Relaxed structures from a DFT study of atomic Br adsorbed on Si-terminated C49-TiSi2(021) (axes a < c < b)

They can include metastable forms and reference structures, such as a clean host or a free molecule. Learned potentials proposed many of the starting structures, and made any amorphous part.

A slab (BrSi60Ti30), relaxed in rev-vdW-DF2 with the first 50 atoms held:
91
Lattice="11.7086 0 0 -1.6479 11.592 0 0 0 22.5" pbc="T T F"
Si 1.822 2.099 6
Si 10.859 4.418 6
Si 8.188 6.736 6
Si 5.517 9.055 6
Si 2.845 11.373 6
Si 8.806 2.053 6.371
Si 6.135 4.371 6.371
Si 3.464 6.689 6.371
Si 0.793 9.008 6.371
Si 9.83 11.326 6.371
Ti 7.108 0.096 7.026
Ti 4.437 2.414 7.026
Ti 1.766 4.732 7.026
Ti -0.906 7.051 7.026
Ti 8.132 9.369 7.026
Ti 11.299 2.226 7.299
Ti 8.627 4.544 7.299
Ti 5.956 6.863 7.299
Ti 3.285 9.181 7.299
Ti 0.614 11.499 7.299
Si 9.6 0.269 7.954
Si 6.929 2.587 7.954
Si 4.258 4.906 7.954
Si 1.586 7.224 7.954
Si -1.085 9.543 7.954
Si 4.876 0.222 8.325
Si 2.205 2.541 8.325
Si -0.466 4.859 8.325
Si 8.571 7.177 8.325
Si 5.9 9.496 8.325
Si 0.732 0.844 9.162
Si 9.77 3.162 9.162
Si 7.098 5.481 9.162
Si 4.427 7.799 9.162
Si 1.756 10.117 9.162
Si 7.717 0.797 9.533
Si 5.045 3.115 9.533
Si 2.374 5.434 9.533
Si -0.297 7.752 9.533
Si 8.74 10.07 9.533
Ti 3.347 1.158 10.188
Ti 0.676 3.477 10.188
Ti 9.713 5.795 10.188
Ti 7.042 8.114 10.188
Ti 4.371 10.432 10.188
Ti 10.209 0.97 10.46
Ti 7.538 3.289 10.46
Ti 4.866 5.607 10.46
Ti 2.195 7.926 10.46
Ti -0.476 10.244 10.46
Si 5.84 1.344 11.128
Si 3.169 3.652 11.135
Si 0.499 5.97 11.135
Si 9.546 8.289 11.128
Si 6.874 10.618 11.142
Si 1.141 1.32 11.51
Si 10.184 3.634 11.51
Si 7.513 5.946 11.505
Si 4.803 8.233 11.489
Si 2.159 10.593 11.505
Si 8.713 1.938 12.328
Si 6.038 4.247 12.318
Si 3.348 6.556 12.328
Si 0.683 8.894 12.318
Si 9.73 11.217 12.328
Si 3.916 1.819 12.809
Si 1.248 4.137 12.808
Si 10.287 6.452 12.809
Si 7.653 8.767 12.808
Si 4.931 11.129 12.808
Ti 11.245 2.164 13.339
Ti 8.576 4.483 13.321
Ti 5.912 6.766 13.321
Ti 3.195 9.124 13.321
Ti 0.56 11.44 13.321
Ti 6.454 2.046 13.612
Ti 3.785 4.356 13.614
Ti 1.108 6.678 13.614
Ti 10.154 8.996 13.612
Ti 7.481 11.318 13.66
Si 5.664 9.224 14.158
Si 4.766 0.131 14.372
Si 2.114 2.441 14.367
Si -0.553 4.755 14.367
Si 8.496 7.055 14.372
Si 8.881 2.178 14.638
Si 6.215 4.456 14.636
Si 3.538 6.774 14.646
Si 0.866 9.099 14.636
Si 9.944 11.418 14.638
Br 6.589 10.29 16.024

A slab (BrSi60Ti30), relaxed in rev-vdW-DF2 with the first 50 atoms held:
91
Lattice="11.7086 0 0 -1.6479 11.592 0 0 0 22.5" pbc="T T F"
Si 1.822 2.099 6
Si 10.859 4.418 6
Si 8.188 6.736 6
Si 5.517 9.055 6
Si 2.845 11.373 6
Si 8.806 2.053 6.371
Si 6.135 4.371 6.371
Si 3.464 6.689 6.371
Si 0.793 9.008 6.371
Si 9.83 11.326 6.371
Ti 7.108 0.096 7.026
Ti 4.437 2.414 7.026
Ti 1.766 4.732 7.026
Ti -0.906 7.051 7.026
Ti 8.132 9.369 7.026
Ti 11.299 2.226 7.299
Ti 8.627 4.544 7.299
Ti 5.956 6.863 7.299
Ti 3.285 9.181 7.299
Ti 0.614 11.499 7.299
Si 9.6 0.269 7.954
Si 6.929 2.587 7.954
Si 4.258 4.906 7.954
Si 1.586 7.224 7.954
Si -1.085 9.543 7.954
Si 4.876 0.222 8.325
Si 2.205 2.541 8.325
Si -0.466 4.859 8.325
Si 8.571 7.177 8.325
Si 5.9 9.496 8.325
Si 0.732 0.844 9.162
Si 9.77 3.162 9.162
Si 7.098 5.481 9.162
Si 4.427 7.799 9.162
Si 1.756 10.117 9.162
Si 7.717 0.797 9.533
Si 5.045 3.115 9.533
Si 2.374 5.434 9.533
Si -0.297 7.752 9.533
Si 8.74 10.07 9.533
Ti 3.347 1.158 10.188
Ti 0.676 3.477 10.188
Ti 9.713 5.795 10.188
Ti 7.042 8.114 10.188
Ti 4.371 10.432 10.188
Ti 10.209 0.97 10.46
Ti 7.538 3.289 10.46
Ti 4.866 5.607 10.46
Ti 2.195 7.926 10.46
Ti -0.476 10.244 10.46
Si 5.843 1.336 11.136
Si 3.173 3.657 11.139
Si 0.501 5.972 11.136
Si 9.537 8.302 11.14
Si 6.877 10.611 11.14
Si 1.127 1.298 11.497
Si 10.161 3.647 11.487
Si 7.512 5.953 11.512
Si 4.836 8.275 11.512
Si 2.181 10.573 11.487
Si 8.711 1.923 12.32
Si 6.04 4.254 12.324
Si 3.362 6.579 12.324
Si 0.678 8.894 12.32
Si 9.791 11.282 12.533
Si 3.943 1.832 12.803
Si 1.259 4.162 12.803
Si 10.285 6.466 12.79
Si 7.602 8.759 12.768
Si 4.954 11.093 12.79
Ti 11.216 2.28 13.312
Ti 8.58 4.474 13.327
Ti 5.892 6.789 13.325
Ti 3.222 9.124 13.326
Ti 0.678 11.425 13.312
Ti 6.478 2.041 13.618
Ti 3.791 4.368 13.616
Ti 1.109 6.701 13.618
Ti 10.106 8.979 13.641
Ti 7.468 11.269 13.641
Si 4.827 0.122 14.341
Si -0.559 4.797 14.341
Si 8.454 7.01 14.308
Si 5.751 9.357 14.308
Si 2.134 2.459 14.407
Si 8.919 2.106 14.632
Si 6.222 4.449 14.641
Si 3.529 6.786 14.641
Si 0.83 9.127 14.631
Si 0.499 0.575 14.895
Br 8.912 10.27 15.694
